Relaxed structures: In0.6875Ga0.3125As0.8125P0.1875/In0.375Al0.625As0.6875P0.3125 on In0.375Al0.625As0.6875P0.3125(001)

Each layer is strained to the substrate's lattice, and an alloy is one quasirandom cell.

Bulk In0.6875Ga0.3125As0.8125P0.1875, strained in its (001) plane (13 As, 5 Ga, 11 In and 3 P atoms), relaxed in r2SCAN+rVV10:
32
Lattice="8.1459 0 0 0 8.1459 0 0 0 12.141" pbc="T T T"
In 4.065 4.14 0.618
Ga 0.009 4.102 0.663
In 4.102 8.086 0.671
In 8.123 8.129 0.717
As 6.207 4.077 2.138
As 1.939 4.091 2.165
As 2.051 8.136 2.239
P 6.101 8.14 2.214
In 6.143 2.002 3.747
In 6.151 6.14 3.748
In 1.997 2.04 3.807
In 1.994 6.109 3.806
As 4.089 2.029 5.338
As 4.082 6.111 5.309
As 8.137 6.215 5.435
As 8.122 1.918 5.467
In 0.013 4.088 6.911
In 4.055 4.086 6.897
In 4.096 8.125 6.948
Ga 8.116 8.111 6.973
P 6.206 8.037 8.39
As 2.041 4.078 8.537
As 6.1 4.178 8.454
As 1.939 8.14 8.47
In 6.146 1.987 9.827
Ga 1.999 2.027 9.883
Ga 2.053 6.121 9.909
Ga 6.103 6.155 9.859
P 4.093 6.146 11.176
As 3.993 2.011 11.267
As 8.136 6.044 11.291
As 0.078 2.118 11.382

Bulk In0.375Al0.625As0.6875P0.3125, strained in its (001) plane (10 Al, 11 As, 6 In and 5 P atoms), relaxed in r2SCAN+rVV10:
32
Lattice="8.1459 0 0 0 8.1459 0 0 0 11.4938" pbc="T T T"
In 0.039 0.015 0.678
Al 0.003 4.062 0.71
Al 4.07 4.105 0.739
Al 4.03 8.122 0.712
P 2.037 4.158 2.017
P 6.11 4.159 2.013
P 2.144 8.059 2.128
As 6.004 8.063 2.13
In 2.113 2.07 3.498
In 6.036 2.113 3.535
Al 6.084 6.031 3.49
Al 2.069 6.074 3.452
As 0.011 6.096 4.807
As 4.067 5.988 4.931
As 0.011 2.035 4.992
P 4.063 2.143 5.108
In 4.073 0.003 6.472
In 0.007 4.115 6.507
Al 4.067 4.055 6.473
In -0.001 8.093 6.495
As 2.149 4.072 7.992
As 5.998 4.071 7.99
As 2.038 0.008 8.108
As 6.108 0.008 8.108
Al 2.019 2.082 9.445
Al 2.069 6.075 9.39
Al 6.072 6.08 9.397
Al 6.124 2.076 9.453
As 0.002 5.992 10.703
P 0.004 2.158 10.759
As 4.065 6.104 10.81
As 4.064 2.049 10.858

A superlattice of the two layers (15 Al, 35 As, 6 Ga, 27 In and 13 P atoms), relaxed in r2SCAN:
96
Lattice="8.1459 0 0 0 8.1459 0 0 0 35.4517" pbc="T T T"
In 4.125 8.117 0.646
Ga 0.012 4.104 0.686
In 4.056 4.074 0.734
In 8.103 8.085 0.682
As 1.912 4.073 2.216
As 6.228 4.083 2.185
As 2.048 8.137 2.197
P 6.105 8.123 2.216
In 1.979 2.007 3.821
In 6.158 1.987 3.753
In 1.998 6.128 3.798
In 6.145 6.144 3.775
As 4.089 2.023 5.329
As 4.071 6.111 5.319
As 0 6.223 5.436
As 8.118 1.909 5.487
In 0.013 4.093 6.909
In 4.049 4.078 6.9
In 4.091 8.128 6.948
Ga 8.114 8.105 6.981
P 6.204 8.038 8.381
As 2.034 4.081 8.544
As 6.1 4.182 8.456
As 1.934 8.141 8.465
In 6.15 1.983 9.818
Ga 1.989 2.023 9.878
Ga 2.048 6.132 9.909
Ga 6.103 6.168 9.855
As 3.99 1.985 11.242
P 4.092 6.176 11.159
As 8.131 6.062 11.299
As 0.074 2.107 11.385
In 4.075 4.14 12.673
Ga 0.003 4.103 12.786
In 4.09 8.093 12.833
In 8.126 8.137 12.893
As 1.979 4.102 14.22
As 6.17 4.076 14.223
As 2.053 0 14.433
P 6.09 0.014 14.385
In 6.088 2.05 15.888
In 2.051 2.118 15.919
In 2.033 6.052 15.923
In 6.106 6.113 15.852
As 8.136 2.157 17.5
As 8.124 6.015 17.469
As 4.087 6.094 17.497
As 4.076 2.066 17.569
Al 4.085 4.118 18.927
Al 4.032 8.117 18.874
Al 8.135 4.108 18.957
In 0.041 8.139 18.953
P 2.054 4.176 20.216
P 6.095 4.175 20.24
P 2.176 8.059 20.336
As 5.975 8.063 20.342
In 2.123 2.081 21.693
In 6.033 2.117 21.739
Al 6.069 6.041 21.709
Al 2.088 6.079 21.661
As 0.015 6.098 22.999
As 0.017 2.037 23.183
As 4.066 5.988 23.153
P 4.064 2.146 23.311
In 4.074 0.006 24.672
In 0.011 4.117 24.703
Al 4.068 4.05 24.675
In 0.003 8.091 24.687
As 2.153 4.07 26.187
As 5.998 4.069 26.183
As 2.039 0.008 26.3
As 6.11 0.008 26.299
Al 2.026 2.079 27.632
Al 6.122 2.074 27.64
Al 2.078 6.076 27.577
Al 6.068 6.079 27.585
P 0.007 2.159 28.922
As 0.006 5.981 28.867
As 4.067 6.108 29.008
As 4.066 2.036 29.054
In 0.039 0.011 30.309
Al 0.009 4.055 30.366
Al 4.068 4.098 30.415
Al 4.032 8.116 30.421
P 2.029 4.146 31.684
P 6.122 4.151 31.661
P 2.104 8.054 31.796
As 6.047 8.058 31.801
Al 6.126 6.01 33.139
Al 2.032 6.064 33.109
In 2.075 2.06 33.174
In 6.081 2.119 33.193
As 0.009 5.993 34.548
As 4.074 6.055 34.484
As 0.006 2.126 34.74
P 4.075 2.056 34.692
